Relaxed structures: amorphous Si67Na33 oxide

A learned potential made each cell by melting and quenching, and DFT then relaxed it at 0 K.

A cell of the glass, with its volume free (Na12O58Si26), relaxed in r2SCAN+rVV10:
96
Lattice="10.9956 0 0 0 10.9956 0 0 0 10.9956" pbc="T T T"
O 3.346 3.318 0.084
O 7.558 10.527 0.81
O 3.75 9.374 0.866
O 10.473 1.103 1.03
O 10.305 8.453 1.031
O 1.938 0.339 1.112
O 4.415 1.018 1.203
Si 4.135 2.639 1.325
O 5.582 3.336 1.282
O 1.167 3.97 1.474
Na 9.761 5.1 1.613
Si 3.396 10.776 1.568
O 8.096 3.622 1.832
O 6.477 5.801 1.881
Si 0.669 0.629 2.075
Si 6.667 4.171 2.18
O 6.655 8.38 2.308
Si 7.392 9.844 2.251
Si 10.303 8.973 2.547
Na 8.776 1.69 2.575
O 3.291 2.897 2.664
O 0.292 10.234 2.801
Si 1.719 3.319 2.906
Si 6.859 6.921 3.014
O 8.84 9.549 2.96
O 0.938 1.856 3.09
O 3.21 10.505 3.137
O 6.693 10.952 3.24
O 8.415 6.615 3.432
O 10.682 7.807 3.642
O 6.123 4.001 3.729
O 1.589 4.236 4.16
O 5.918 6.737 4.305
O 9.266 1.155 4.587
Si 9.529 7.039 4.591
Si 3.684 10.206 4.638
O 4.446 8.793 4.679
Si 6.339 0.395 4.779
Na 1.924 6.298 4.798
O 8.425 3.902 4.853
O 4.735 0.377 4.994
O 6.719 1.898 5.129
Si 6.87 3.483 5.055
O 10.301 5.668 5.15
Na 9.312 9.979 5.305
Si 5.032 7.469 5.449
O 2.432 10.133 5.652
Si 9.595 4.376 5.842
O 8.997 7.88 5.79
O 7.062 10.325 5.78
Si 9.979 1.527 5.92
Na 1.981 2.97 5.957
O 0.127 0.377 6.129
O 10.588 3.094 6.083
O 3.827 6.693 6.133
O 6.43 4.113 6.489
O 6.086 7.995 6.609
Si 1.552 10.958 6.788
Si 6.525 9.492 7.089
O 9.01 1.361 7.245
O 2.277 1.247 7.306
O 8.889 4.788 7.286
Na 3.313 8.595 7.494
O 5.145 10.217 7.557
O 1.216 9.672 7.801
Si 7.316 4.409 7.856
Na 8.375 7.27 7.86
Na 4.472 5.971 8.277
O 7.588 9.431 8.29
Si 8.557 1.747 8.728
O 7.542 3.01 8.693
O 6.726 5.604 8.686
Si 4.939 10.901 9.049
O 5.167 1.441 9.183
Na 3.062 1.957 9.159
Na 10.337 4.766 9.295
O 10.367 8.429 9.342
Si 0.611 9.477 9.304
O 3.443 10.373 9.466
O 8.051 0.496 9.608
O 9.806 2.296 9.647
O 4.083 7.737 9.661
O 0.078 10.95 9.74
O 1.483 4.858 9.856
Si 7.491 9.974 10.036
O 5.87 10.007 10.065
O 1.69 8.812 10.298
Si 3.325 8.949 10.328
O 1.196 2.295 10.411
Si 10.884 1.379 10.451
O 8.109 8.504 10.511
Na 6.224 6.942 10.573
O 9.481 6.252 10.701
Si 9.594 7.813 10.676
Si 1.76 3.769 10.926
Na 6.555 1.699 10.957

A cell of the glass, with its volume free (Na12O58Si26), relaxed in r2SCAN+rVV10:
96
Lattice="10.978 0 0 0 10.978 0 0 0 10.978" pbc="T T T"
Si 2.291 1.056 0.103
Si 10.129 0.373 0.208
O 5.496 1.179 0.228
O 2.467 2.673 0.228
Si 5.924 2.734 0.235
O 3.042 5.194 0.485
O 7.258 7.982 0.514
Si 3.138 6.792 0.687
O 4.656 7.38 0.651
O 9.551 1.62 1.156
Si 9.575 3.23 1.257
O 10.201 10.061 1.251
O 2.873 0.309 1.441
Si 6.147 7.384 1.433
O 5.877 3.239 1.775
O 6.4 5.818 1.871
O 8.331 3.979 1.961
O 10.707 3.72 2.288
O 2.706 7.076 2.255
Si 6.827 4.375 2.398
Si 10.68 9.694 2.721
O 1.54 2.006 2.796
Si 2.204 0.565 2.906
O 5.967 8.186 2.881
Na 3.789 9.165 2.922
O 1.799 4.755 3.128
O 10.695 8.106 3.055
O 1.186 10.294 3.072
Si 0.957 3.41 3.277
Na 7.32 10.789 3.327
Si 2.476 6.146 3.569
O 9.652 10.393 3.811
O 5.857 1.277 3.955
O 6.935 4.341 4.008
O 3.296 0.476 4.071
O 3.835 5.649 4.293
Na 9.426 4.584 4.364
Si 4.486 1.509 4.641
O 3.736 3.008 4.638
O 1.581 7.029 4.588
Si 0.015 7.571 4.615
Si 5.924 8.105 4.555
O 0.473 3.242 4.798
O 4.465 8.489 4.989
O 6.55 6.685 5.086
O 7.103 9.154 5.064
O 9.976 6.549 5.21
Si 3.895 4.436 5.392
Si 6.656 5.135 5.394
Si 10.23 10.349 5.355
O 0.169 8.999 5.474
O 0.169 0.675 5.574
Si 0.016 2.248 6.038
O 9.374 2.578 5.967
O 5.344 4.534 6.098
Na 2.615 8.579 6.213
O 4.538 1.223 6.275
O 7.906 4.714 6.365
O 9.048 10.26 6.435
O 2.813 4.7 6.563
Si 7.572 9.495 6.612
O 6.928 2.318 6.883
Si 8.251 3.201 6.937
O 6.59 10.687 7.104
Si 5.887 1.127 7.186
O 0.763 2.495 7.38
Na 9.256 6.716 7.571
O 7.653 8.332 7.67
Na 2.872 1.959 7.805
Si 2.888 5.411 8.054
O 1.782 8.761 8.307
O 8.902 3.359 8.401
O 1.427 6.093 8.379
O 4.104 6.349 8.381
Na 10.597 9.819 8.494
O 5.297 1.372 8.665
Na 6.294 6.811 8.878
Na 0.334 3.936 8.955
O 2.746 4.049 9.031
Si 1.182 7.561 9.172
Na 3.852 8.493 9.18
O 10.602 7.646 9.459
O 7.992 5.548 9.569
Si 8.387 4.055 9.797
O 5.363 9.871 9.797
O 9.308 0.008 9.916
Si 4.899 0.369 9.9
O 3.229 0.556 9.864
Na 7.567 9.53 9.851
O 4.86 3.631 10.402
O 7.35 3.012 10.51
Si 3.292 3.902 10.549
O 2.158 7.5 10.601
O 9.763 3.904 10.757
O 0.733 0.748 10.858
Na 9.151 6.991 10.959

A cell of the glass, with its volume free (Na12O58Si26), relaxed in r2SCAN+rVV10:
96
Lattice="11.1086 0 0 0 11.1086 0 0 0 11.1086" pbc="T T T"
Na 3.474 1.807 0.072
Si 0.358 2.936 0.053
Si 8.25 6.054 0.11
O 5.651 9.234 0.232
O 1.822 3.326 0.362
O 9.803 6.312 0.575
Si 4.216 8.579 0.674
Si 10.774 0.118 0.881
O 4.535 3.73 1.035
O 3.101 9.8 0.987
O 10.345 3.305 1.219
O 7.277 6.462 1.318
Na 6.533 0.338 1.678
O 0.801 7.501 1.735
O 0.777 10.508 1.802
O 9.719 0.853 1.914
O 2.682 5.514 1.924
Si 10.468 6.711 1.999
O 4.514 7.941 2.148
Si 3.802 4.338 2.283
Si 2.325 10.426 2.26
Si 10.182 2.334 2.485
O 2.756 0.87 2.552
Si 1.602 6.37 2.712
Si 7.675 7.007 2.802
O 9.262 7.397 2.841
O 0.138 5.597 2.946
O 5.239 10.365 3.04
O 0.496 2.199 3.237
O 2.982 3.334 3.311
O 4.807 5.189 3.276
Si 5.3 8.821 3.289
O 6.833 8.229 3.368
Si 2.076 2.03 3.492
O 9.075 2.936 3.473
O 7.467 5.698 3.733
O 2.408 9.609 3.659
O 6.492 3.309 3.949
Si 6.095 4.875 4.132
O 2.166 7.014 4.072
Si 7.874 2.662 4.493
Si 2.863 8.372 4.631
Na 4.327 0.259 4.744
O 7.597 1.105 4.684
O 4.49 8.322 4.658
O 2.179 1.475 5.024
O 5.983 5.32 5.662
Na 8.378 5.872 5.82
O 8.237 3.43 5.912
O 5.947 10.575 6.029
Si 7.266 0.287 6.09
O 2.389 8.609 6.14
O 8.706 10.68 6.369
O 10.974 1.098 6.526
Si 1.495 1.316 6.511
O 0.044 9.639 6.67
O 4.087 3.957 6.826
Na 5.925 8.459 6.854
Si 10.155 10.86 7.039
Si 5.295 5.007 7.116
O 2.21 11.08 7.107
O 7.049 1.502 7.23
O 1.82 2.665 7.324
O 7.998 7.387 7.283
Si 1.587 9.522 7.251
Si 7.583 3.009 7.373
Na 0.479 4.54 7.768
O 6.49 4.085 7.866
O 5.002 6.348 7.867
Na 4.687 0.531 8.095
Si 3.09 3.499 8.091
O 8.764 3.083 8.468
Na 2.98 7.045 8.503
O 9.573 5.642 8.619
Si 8.746 7.139 8.622
O 9.905 10.931 8.648
O 2.416 4.832 8.658
O 1.729 8.902 8.668
O 5.559 9.695 8.78
O 3.896 2.509 9.038
O 9.714 8.344 9.159
Si 9.322 4.228 9.453
Na 5.615 7.52 9.577
Si 9.346 9.838 9.715
O 10.78 3.693 9.86
O 7.77 6.927 9.953
O 7.823 10.048 10.129
Si 6.163 10.28 10.121
Na 5.78 2.951 10.295
O 5.848 0.67 10.604
O 8.251 4.509 10.665
Na 3.039 5.102 10.77
O 3.604 7.532 10.764
Na 1.367 8.603 10.773
O 0.227 1.28 11.011
O 10.203 10.007 11.102
